Relaxed structures from a DFT study of In at the coincidence interface of Mo(001) with TiN(001)

They can include metastable forms and reference structures, such as a clean host or a free molecule. Learned potentials proposed many of the starting structures, and made any amorphous part.

A slab (InMo74N36Ti36), relaxed in r2SCAN with the first 26 atoms held:
147
Lattice="6.3013 6.3013 0 -6.3013 6.3013 0 0 0 35.49" pbc="T T F"
Ti 0.128 2.231 12.841
N -2.032 6.373 12.768
Ti 2.118 4.221 12.874
Ti 0.077 6.375 12.884
Ti -2.03 8.482 12.884
Ti 2.101 8.51 12.869
Ti 0.106 10.506 12.869
Ti -2.035 4.213 12.968
N -4.114 4.291 12.956
N 0.045 4.298 12.969
N 4.235 4.281 12.975
N 2.178 6.338 12.975
Ti -4.191 6.37 12.968
Ti 4.269 6.372 12.971
N 0.043 8.448 12.971
N -4.107 8.45 12.969
N 0.029 0.049 13.082
N -2.054 2.132 13.082
Mo -3.588 4.816 15.112
Mo -0.289 4.812 15.117
Mo 2.977 5.08 15.126
Mo -3.592 8.115 15.117
Mo -0.277 8.128 15.126
Mo -0.518 1.585 15.201
Mo 3.044 7.966 15.172
Mo -0.438 11.449 15.172
In 0.062 10.559 4.261
N 0.052 2.159 6.531
N -2.043 4.26 6.498
N 2.159 4.265 6.514
N -4.134 6.375 6.521
N 0.057 6.363 6.501
N 4.245 6.375 6.536
N 2.175 8.447 6.544
N -2.058 8.453 6.523
Ti 0.05 0.1 6.639
Ti -4.106 4.264 6.637
Ti 4.217 4.265 6.637
Ti 0.055 8.425 6.629
N 0.053 10.568 6.567
Ti -2.052 2.16 6.684
Ti 0.053 4.265 6.679
Ti -2.048 6.366 6.655
Ti 2.16 6.368 6.68
Ti -4.139 8.457 6.676
Ti 0.059 10.562 8.646
N 0.056 0.063 8.674
N -2.044 2.161 8.692
Ti 0.058 2.164 8.724
N 2.158 2.158 8.676
N -4.144 4.264 8.665
Ti -2.04 4.259 8.674
N 0.054 4.261 8.677
Ti 2.147 4.257 8.696
N 4.257 4.262 8.663
Ti -4.155 6.356 8.676
N -2.045 6.362 8.65
Ti 0.06 6.36 8.682
N 2.157 6.364 8.682
Ti 4.264 6.359 8.701
Ti -2.037 8.471 8.683
N 0.055 8.463 8.653
Ti 2.145 8.474 8.708
Ti 0.038 0.053 10.847
Ti -2.046 2.142 10.835
N 0.057 2.16 10.809
N -2.047 4.249 10.831
Ti -4.123 4.286 10.802
Ti 0.037 4.281 10.773
N 2.158 4.26 10.807
Ti 4.259 4.296 10.822
N -4.157 6.362 10.833
Ti -2.059 6.35 10.799
N 0.065 6.367 10.81
Ti 2.192 6.359 10.81
Ti -4.125 8.442 10.783
N -2.042 8.472 10.812
Ti 0.045 8.456 10.783
N 2.158 8.464 10.815
N 0.058 10.563 10.802
N 4.264 6.367 10.855
Mo 1.242 3.347 16.614
Mo -1.914 6.492 16.564
Mo 1.223 6.499 16.614
Mo -1.907 9.63 16.611
Mo 1.232 9.637 16.626
Mo -1.91 3.366 16.652
Mo -5.04 6.497 16.652
Mo 4.382 6.489 16.806
Mo -3.481 4.926 18.234
Mo -0.339 4.931 18.229
Mo 2.8 4.907 18.233
Mo -3.476 8.069 18.231
Mo -0.344 8.062 18.227
Mo 2.794 8.079 18.246
Mo -0.326 1.78 18.258
Mo -0.328 11.202 18.25
Mo 1.238 3.345 19.793
Mo -1.912 3.353 19.804
Mo -5.056 6.493 19.8
Mo -1.913 6.496 19.769
Mo 1.23 6.492 19.797
Mo -1.916 9.638 19.788
Mo 1.237 9.645 19.807
Mo 4.389 6.493 19.854
Mo -0.337 1.77 21.392
Mo -3.487 4.919 21.381
Mo -0.338 4.921 21.38
Mo 2.81 4.917 21.384
Mo -3.487 8.069 21.383
Mo -0.342 8.068 21.375
Mo 2.813 8.07 21.383
Mo -0.337 11.218 21.39
Mo 1.237 3.346 22.943
Mo -5.065 6.492 22.944
Mo -1.913 6.493 22.95
Mo -1.915 3.342 22.959
Mo 1.238 6.497 22.977
Mo 4.387 6.493 22.975
Mo -1.913 9.645 22.954
Mo 1.237 9.642 22.979
Mo -0.359 1.769 24.528
Mo -3.485 4.904 24.528
Mo -0.343 4.936 24.526
Mo 2.813 4.932 24.525
Mo -3.466 8.068 24.528
Mo -0.33 8.068 24.51
Mo 2.801 8.07 24.511
Mo -0.341 11.203 24.527
Mo -1.935 3.334 26.142
Mo 1.238 3.354 26.065
Mo -5.064 6.482 26.065
Mo -1.894 6.503 26.139
Mo 4.365 6.503 26.143
Mo -1.892 9.634 26.137
Mo 1.236 6.512 26.176
Mo 1.237 9.627 26.178
Mo -0.469 8.069 27.526
Mo 2.93 8.069 27.524
Mo -0.248 1.772 27.648
Mo -0.272 4.829 27.593
Mo 2.741 4.817 27.594
Mo -3.556 5.012 27.594
Mo -3.575 8.068 27.647
Mo -0.27 11.316 27.595
Mo 1.234 3.36 28.991
Mo -5.064 6.479 28.989
